Relaxed structures from a DFT study of the aqueous cleavage of the Zr-O bond of Zr(OH)3-OZr(OH)3 (a cluster model of ZrO2) by NH3; 3 further explicit waters

They can include metastable forms and fragments. Learned potentials proposed many of the starting structures.

The reactants' complex (15 H, 1 N, 10 O and 2 Zr atoms, singlet), relaxed in B3LYP-D4 in a continuum of water:
28
pbc="F F F"
O 2.47 -2.563 2.02
Zr 1.743 -1.059 0.949
O -0.08 -2.014 0.569
O 3.29 -0.995 -0.378
O 0.878 0.438 -0.404
Zr -0.768 1.866 -0.242
O 0.122 3.39 -1.228
O -1.447 0.913 -1.997
O -1.767 0.011 0.839
N -0.777 -1.696 -2.109
O 1.709 0.318 2.389
O -2.554 2.738 0.151
O 0.045 2.3 1.633
H 2.81 -3.425 2.28
H -0.265 -2.856 1.009
H 4.018 -1.626 -0.287
H 0.668 4.066 -0.804
H -2.331 1.109 -2.338
H -1.973 0.148 1.776
H 0.032 -1.836 -2.722
H -1.078 -0.671 -2.132
H -0.515 -1.938 -1.123
H 1.128 1.105 2.196
H -3.354 2.353 0.532
H -1.541 -2.299 -2.429
H 1.234 0.392 -1.304
H -1.203 -0.818 0.799
H -0.495 2.649 2.355

The products' complex (15 H, 1 N, 10 O and 2 Zr atoms, singlet), relaxed in B3LYP-D4 in a continuum of water:
28
pbc="F F F"
O -2.124 -0.19 -1.415
Zr -0.887 0.744 -2.769
O 0.375 -1.15 -2.395
O 0.664 1.679 -1.966
O -0.841 0.154 -4.698
Zr 1.09 -0.407 1.546
O -1.043 -0.929 0.839
O 0.809 -2.072 2.667
O 0.634 1.427 0.737
N -0.038 0.6 3.437
O -2.139 2.283 -3.102
O 1.742 -1.278 -0.22
O 2.89 0.113 2.282
H -3.002 0.188 -1.261
H 0.92 -1.223 -1.535
H 0.738 1.63 -0.975
H -1.465 -0.632 -0.032
H 0.154 -2.316 3.333
H -0.064 2.038 1.01
H -1.054 0.502 3.361
H -1.349 -1.833 1.006
H 0.148 1.602 3.532
H -2.334 3.071 -2.576
H 2.687 -1.374 -0.41
H 0.227 0.167 4.326
H -0.121 -0.372 -5.076
H -0.042 -2.013 -2.538
H 3.425 -0.411 2.894

An intermediate (15 H, 1 N, 10 O and 2 Zr atoms, singlet), relaxed in B3LYP-D4 in a continuum of water:
28
pbc="F F F"
O -1.004 -1.776 -0.89
Zr 1.183 -1.416 -1.412
O 3.05 -0.757 -1.742
O 1.719 -3.022 -0.332
O 0.904 -0.023 0.225
Zr -0.564 1.448 1.009
O 0.325 0.404 -2.541
O 0.995 2.545 1.679
O -1.957 2.63 1.897
N -0.207 0.279 3.094
O 0.754 -2.353 -3.154
O -1.968 -0.101 0.755
O -0.715 2.14 -0.937
H -1.452 -1.125 -0.227
H 3.405 0.08 -2.068
H 1.194 -3.771 -0.021
H -0.123 1.119 -1.974
H 1.642 2.484 2.393
H -2.903 2.435 1.939
H 0.019 0.913 3.865
H -0.257 0.234 -3.297
H 0.578 -0.374 3.019
H 0.158 -2.089 -3.867
H -1.623 -1.916 -1.622
H -1.013 -0.274 3.398
H 1.775 0.177 0.602
H -2.443 -0.542 1.471
H -1.47 2.651 -1.261
